Relaxed structures from a DFT study of a free-standing (001) film of 6 cation layers cut from antipolar orthorhombic (Pbca) ZrO2; indexed on a 10.1 × 5.3 × 5.1 Å cell, bare

They can include metastable forms, forms that only their symmetry keeps from distorting, and reference structures, such as a clean host or a free molecule. Many lattices were held, and may come from another functional. Learned potentials proposed many of the starting structures, and made any amorphous part.

A film (48 O and 24 Zr atoms), relaxed in r2SCAN+rVV10:
72
Lattice="5.2627 0 0 0 10.0684 0 0 0 29" pbc="T T F"
O 1.585 5.043 6.995
O 4.217 10.06 6.995
O 1.855 1.934 7.701
O 4.486 3.1 7.701
Zr 5.26 1.334 8.146
Zr 2.629 3.701 8.146
Zr 0.418 6.068 8.223
Zr 3.049 9.036 8.222
O 1.975 7.217 8.752
O 4.607 7.885 8.75
O 3.978 5.256 9.286
O 1.347 9.847 9.286
O 3.897 0.262 9.509
O 1.266 4.772 9.509
O 0.566 2.088 10.192
O 3.197 2.946 10.192
Zr 2.382 1.171 10.715
Zr 5.014 3.863 10.715
Zr 2.522 6.211 10.66
Zr 5.154 8.891 10.659
O 0.694 7.131 11.276
O 3.326 7.972 11.276
O 3.908 5.279 11.94
O 1.277 9.822 11.94
O 4.018 0.223 11.968
O 1.387 4.811 11.968
O 1.97 2.084 12.662
O 4.601 2.95 12.662
Zr 0.159 1.165 13.248
Zr 2.791 3.869 13.248
Zr 0.212 6.191 13.213
Zr 2.844 8.911 13.212
O 2.003 7.138 13.818
O 4.635 7.964 13.819
O 3.888 0.226 14.514
O 1.256 4.808 14.515
O 4.003 5.26 14.485
O 1.372 9.842 14.486
O 0.625 2.104 15.181
O 3.257 2.93 15.182
Zr 2.416 1.157 15.788
Zr 5.047 3.877 15.788
Zr 2.469 6.199 15.752
Zr 5.101 8.903 15.752
O 0.659 7.118 16.338
O 3.29 7.984 16.337
O 3.873 5.257 17.032
O 1.242 9.845 17.032
O 3.983 0.246 17.061
O 1.352 4.788 17.06
O 1.934 2.096 17.724
O 4.566 2.937 17.724
Zr 0.106 1.177 18.341
Zr 2.738 3.857 18.341
Zr 0.246 6.205 18.285
Zr 2.878 8.897 18.285
O 2.063 7.121 18.808
O 4.694 7.98 18.808
O 3.994 5.295 19.491
O 1.363 9.806 19.491
O 3.914 0.221 19.714
O 1.282 4.812 19.714
O 3.285 2.85 20.248
O 0.654 2.183 20.25
Zr 2.212 1.032 20.778
Zr 4.843 4 20.777
Zr 2.632 6.367 20.854
Zr 0 8.734 20.854
O 0.774 6.967 21.299
O 3.406 8.134 21.299
O 1.044 0.008 22.005
O 3.675 5.025 22.005

A film (48 O and 24 Zr atoms), relaxed in r2SCAN+rVV10:
72
Lattice="5.2627 0 0 0 10.0684 0 0 0 29.3" pbc="T T F"
O 1.731 8.203 7
O 4.006 0.471 7.328
O 1.999 5.297 7.312
O 1.098 2.593 7.578
Zr 0.864 6.778 7.995
Zr 2.948 9.147 8.251
Zr 5.179 1.427 8.59
Zr 2.168 3.876 8.665
O 4.486 7.852 8.79
O 1.387 0.156 9.36
O 3.752 2.621 9.619
O 0.896 5.214 9.639
O 1.773 7.679 9.564
O 3.529 5.114 9.807
O 3.949 0.073 9.907
O 1.125 2.633 10.265
Zr 0.013 8.7 10.67
Zr 4.948 4.058 10.907
Zr 2.532 1.179 10.993
Zr 2.411 6.275 11.066
O 3.458 7.924 11.631
O 0.669 7.19 11.829
O 1.278 9.881 11.992
O 1.344 4.782 12.226
O 3.964 0.244 12.318
O 3.892 5.288 12.319
O 4.431 2.825 12.585
O 1.899 2.117 12.867
Zr 2.871 8.874 13.442
Zr 0.144 1.134 13.456
Zr 2.775 3.857 13.533
Zr 0.185 6.183 13.59
O 2.014 7.101 14.157
O 4.581 7.913 14.214
O 1.343 9.818 14.671
O 3.875 0.182 14.806
O 1.253 4.759 14.815
O 3.993 5.189 14.82
O 0.626 2.097 15.38
O 3.294 2.853 15.382
Zr 2.395 1.114 16.021
Zr 5.075 8.893 16.038
Zr 5.046 3.836 16.101
Zr 2.465 6.189 16.059
O 0.651 7.097 16.639
O 3.292 7.956 16.681
O 3.973 0.237 17.346
O 3.861 5.223 17.34
O 1.243 9.831 17.284
O 1.342 4.773 17.361
O 1.908 2.101 17.953
O 4.543 2.905 18.001
Zr 0.107 1.155 18.617
Zr 2.723 3.837 18.639
Zr 0.239 6.194 18.58
Zr 2.879 8.883 18.579
O 2.053 7.113 19.119
O 4.691 7.967 19.118
O 3.989 5.281 19.788
O 1.356 9.798 19.767
O 3.908 0.21 20.003
O 1.275 4.802 20.015
O 0.658 2.174 20.511
O 3.282 2.834 20.535
Zr 2.209 1.021 21.06
Zr 4.839 3.987 21.07
Zr 5.26 8.72 21.148
Zr 2.627 6.357 21.156
O 0.776 6.96 21.614
O 3.407 8.123 21.605
O 1.039 0.005 22.288
O 3.671 5.006 22.3

A film (48 O and 24 Zr atoms), relaxed in r2SCAN+rVV10:
72
Lattice="5.2627 0 0 0 10.0684 0 0 0 29" pbc="T T F"
O 4.211 5.124 6.984
O 1.583 9.993 6.984
O 4.085 2.132 7.423
O 1.454 2.914 7.422
Zr 0.488 1.332 8.035
Zr 3.118 3.715 8.035
Zr 0.028 6.151 8.252
Zr 2.659 8.962 8.251
O 1.926 7.143 8.642
O 4.557 7.97 8.642
O 3.868 0.214 9.372
O 1.237 4.831 9.372
O 3.98 5.245 9.514
O 1.349 9.867 9.513
O 0.749 2.151 10.05
O 3.38 2.893 10.051
Zr 2.416 6.176 10.64
Zr 5.048 8.937 10.64
Zr 2.5 1.177 10.734
Zr 5.132 3.865 10.734
O 0.612 7.14 11.239
O 3.244 7.972 11.239
O 4.012 0.225 11.957
O 1.381 4.818 11.957
O 3.877 5.269 11.994
O 1.245 9.842 11.994
O 1.988 2.122 12.637
O 4.619 2.92 12.636
Zr 0.171 6.209 13.203
Zr 2.802 8.9 13.204
Zr 0.186 1.157 13.264
Zr 2.818 3.886 13.264
O 1.989 7.141 13.816
O 4.62 7.969 13.817
O 3.892 0.227 14.506
O 1.261 4.814 14.506
O 4.015 5.27 14.516
O 1.383 9.839 14.517
O 0.655 2.111 15.181
O 3.286 2.93 15.182
Zr 2.437 1.158 15.798
Zr 5.069 3.882 15.798
Zr 2.471 6.201 15.758
Zr 5.102 8.907 15.758
O 0.665 7.124 16.348
O 3.296 7.984 16.347
O 3.883 5.259 17.046
O 1.251 9.849 17.046
O 3.998 0.246 17.066
O 1.367 4.794 17.065
O 1.953 2.101 17.731
O 4.585 2.938 17.731
Zr 0.258 6.209 18.295
Zr 2.889 8.899 18.295
Zr 0.125 1.178 18.351
Zr 2.757 3.861 18.35
O 2.075 7.126 18.821
O 4.706 7.982 18.821
O 4.011 5.299 19.503
O 1.379 9.808 19.504
O 3.929 0.224 19.723
O 1.298 4.815 19.722
O 0.672 2.186 20.259
O 3.304 2.853 20.256
Zr 2.229 1.035 20.789
Zr 4.86 4.003 20.788
Zr 2.647 6.37 20.867
Zr 0.016 8.736 20.866
O 0.791 6.97 21.314
O 3.423 8.136 21.314
O 1.059 0.012 22.016
O 3.691 5.026 22.016
